Relaxed structures from a DFT study of cleavage through a sheet of Sb on Al sites in the (111) plane of Al (Fm-3m); 3.63 Sb per nm² or 1 per 4 primitive cells of the plane, neutral cell, cut between atomic planes 2.30 Å apart

They can include metastable forms, forms that only their symmetry keeps from distorting, and reference structures, such as a clean host or a free molecule. Many lattices were held, and may come from another functional. Learned potentials proposed many of the starting structures, and made any amorphous part.

A slab (27 Al and 1 Sb atoms), relaxed in r2SCAN with the first 4 atoms held:
28
Lattice="5.6401 0 0 2.82 4.8844 0 0 0 26.3" pbc="T T F"
Al 1.408 0.814 13.158
Al 4.228 0.814 13.158
Al 2.818 3.256 13.158
Al 5.638 3.256 13.158
Al 1.408 0.813 6.225
Al 4.228 0.815 6.205
Al 2.819 3.255 6.205
Al 5.636 3.255 6.205
Al 2.822 1.632 8.534
Al 5.633 1.632 8.534
Al 4.228 4.066 8.533
Al 7.048 4.071 8.521
Al 2.818 0 10.837
Al 5.638 0 10.837
Al 4.228 2.443 10.85
Al 7.048 2.443 10.837
Al 2.821 1.63 15.459
Al 5.635 1.63 15.459
Al 4.228 4.065 15.459
Al 7.048 4.069 15.513
Al 0.019 0.012 17.768
Al 2.796 0.012 17.768
Al 1.408 2.414 17.777
Al 4.228 2.443 17.787
Al 4.228 0.814 20.073
Al 2.814 3.281 20.079
Al 5.641 3.281 20.079
Sb 1.408 0.859 21.058

A periodic cell of the crystal with a sheet of the guest (Al27Sb), relaxed in r2SCAN with its height free:
{"group": "R-3m", "cell": {"a": 5.64, "c": 48.865}, "sites": [["Al", "6c", 0, 0, 0.1431], ["Al", "6c", 0, 0, 0.2856], ["Al", "6c", 0, 0, 0.4298], ["Al", "9e", 0, 0.5, 0], ["Al", "18h", 0.0004, 0.5002, 0.8568], ["Al", "18h", 0.0014, 0.5007, 0.4293], ["Al", "18h", 0.0061, 0.503, 0.2835], ["Sb", "3a", 0, 0, 0]]}
